Relaxed structures: Pm-3m CoAl(100) on Fm-3m NbN(100)

5 cells of CoAl(100) on 4 of NbN(100), with [02-1] along [011]; the film is strained by −1.1% and −1.1% in the plane and +0.9% along its normal. The learned potential PET-MAD placed the film on the substrate, for up to three pairs of terminations. DFT then relaxed up to 6 Å on each side of the interface, with the rest of the substrate held and the rest of the film rigid, and the same atoms of each slab alone.

The interface (25 Al, 25 Co, 24 N and 24 Nb atoms), relaxed in r2SCAN+rVV10:
98
Lattice="6.2286 0 0 0 6.2286 0 0 0 40.32" pbc="T T F"
N 0.008 0.002 7.275
N 3.122 0.002 7.275
N 0.008 3.116 7.275
N 3.122 3.116 7.275
Nb 1.563 1.558 7.55
Nb 4.677 1.558 7.55
Nb 1.563 4.672 7.55
Nb 4.677 4.672 7.55
Nb 0.001 0.001 9.472
Nb 3.115 0.001 9.472
Nb 0.001 3.116 9.472
Nb 3.115 3.116 9.472
N 1.558 1.559 9.66
N 4.673 1.559 9.66
N 1.558 4.673 9.66
N 4.673 4.673 9.66
N 0 0 11.826
N 3.114 0 11.826
Nb 1.557 1.557 11.826
Nb 4.671 1.557 11.826
N 0 3.114 11.826
N 3.114 3.114 11.826
Nb 1.557 4.671 11.826
Nb 4.671 4.671 11.826
N 4.52 1.414 13.939
N 1.407 4.528 13.949
N 4.802 4.801 13.945
N 1.688 1.685 13.951
Nb 6.114 2.996 14.015
Nb 2.995 6.11 14.005
Nb 0.094 0.103 14.053
Nb 3.212 3.216 14.052
Nb 1.501 1.495 16.07
Nb 4.724 1.601 16.07
Nb 4.598 4.609 16.069
Nb 1.595 4.723 16.072
N 3.155 0.036 16.233
N 0.036 3.15 16.262
N 3.068 3.068 16.323
N 6.181 6.182 16.326
N 1.537 1.536 18.306
N 4.662 1.559 18.307
N 1.562 4.66 18.313
N 4.667 4.664 18.307
Nb 0.003 3.117 18.477
Nb 3.105 6.222 18.508
Nb 3.104 3.097 18.603
Nb 6.208 6.212 18.603
Co 5.205 1.487 20.192
Co 1.624 2.083 20.193
Co 4.591 4.13 20.198
Co 1.02 4.748 20.204
Co 3.117 0.001 20.616
Al 0 3.113 21.64
Al 1.169 0.523 21.767
Al 3.639 1.954 21.758
Al 2.592 4.281 21.763
Al 5.072 5.705 21.753
Co 3.118 0.001 23.246
Co 5.59 1.284 23.163
Co 1.831 2.475 23.163
Co 4.401 3.755 23.163
Co 0.641 4.943 23.164
Al 1.241 0.613 24.598
Al 3.729 1.877 24.597
Al 0.002 3.114 24.607
Al 2.503 4.354 24.598
Al 4.992 5.616 24.597
Co 3.116 0.001 26.033
Co 5.608 1.246 26.033
Co 1.87 2.492 26.033
Co 4.362 3.738 26.033
Co 0.625 4.984 26.033
Al 1.248 0.624 27.454
Al 3.739 1.869 27.454
Al 0.002 3.115 27.454
Al 2.493 4.361 27.454
Al 4.985 5.606 27.454
Co 3.117 0.001 28.863
Co 5.609 1.247 28.863
Co 1.871 2.493 28.863
Co 4.363 3.738 28.863
Co 0.626 4.984 28.863
Al 1.246 0.624 30.269
Al 3.738 1.869 30.269
Al 0.001 3.115 30.269
Al 2.492 4.361 30.269
Al 4.984 5.606 30.269
Co 3.115 0.001 31.731
Co 5.606 1.247 31.731
Co 1.869 2.492 31.731
Co 4.36 3.738 31.731
Co 0.623 4.984 31.731
Al 1.244 0.625 33.075
Al 3.735 1.871 33.075
Al 6.227 3.117 33.075
Al 2.49 4.362 33.075
Al 4.981 5.608 33.075

The strained slab of Pm-3m CoAl(100) alone (25 Al and 25 Co atoms), relaxed in r2SCAN+rVV10:
50
Lattice="6.2286 0 0 0 6.2286 0 0 0 25.6" pbc="T T F"
Co 3.126 0.008 6.45
Co 5.618 1.254 6.45
Co 1.881 2.499 6.45
Co 4.372 3.745 6.45
Co 0.635 4.991 6.45
Al 1.258 0.631 7.745
Al 3.749 1.877 7.745
Al 0.012 3.122 7.745
Al 2.503 4.368 7.745
Al 4.995 5.614 7.745
Co 3.126 0.008 9.216
Co 5.618 1.254 9.216
Co 1.881 2.499 9.216
Co 4.372 3.745 9.216
Co 0.635 4.991 9.216
Al 1.258 0.631 10.614
Al 3.749 1.877 10.614
Al 0.012 3.122 10.614
Al 2.503 4.368 10.614
Al 4.995 5.614 10.614
Co 3.126 0.008 12.047
Co 5.618 1.254 12.047
Co 1.881 2.499 12.047
Co 4.372 3.745 12.047
Co 0.635 4.991 12.047
Al 1.258 0.631 13.468
Al 3.749 1.877 13.468
Al 0.012 3.122 13.468
Al 2.504 4.368 13.468
Al 4.995 5.614 13.468
Co 3.127 0.009 14.878
Co 5.619 1.254 14.878
Co 1.881 2.5 14.878
Co 4.373 3.746 14.878
Co 0.636 4.991 14.878
Al 1.257 0.631 16.283
Al 3.748 1.877 16.283
Al 0.011 3.122 16.283
Al 2.502 4.368 16.283
Al 4.994 5.614 16.283
Co 3.125 0.008 17.745
Co 5.616 1.254 17.745
Co 1.879 2.5 17.745
Co 4.37 3.745 17.745
Co 0.633 4.991 17.745
Al 1.254 0.633 19.089
Al 3.746 1.878 19.089
Al 0.008 3.124 19.089
Al 2.5 4.37 19.089
Al 4.991 5.616 19.089
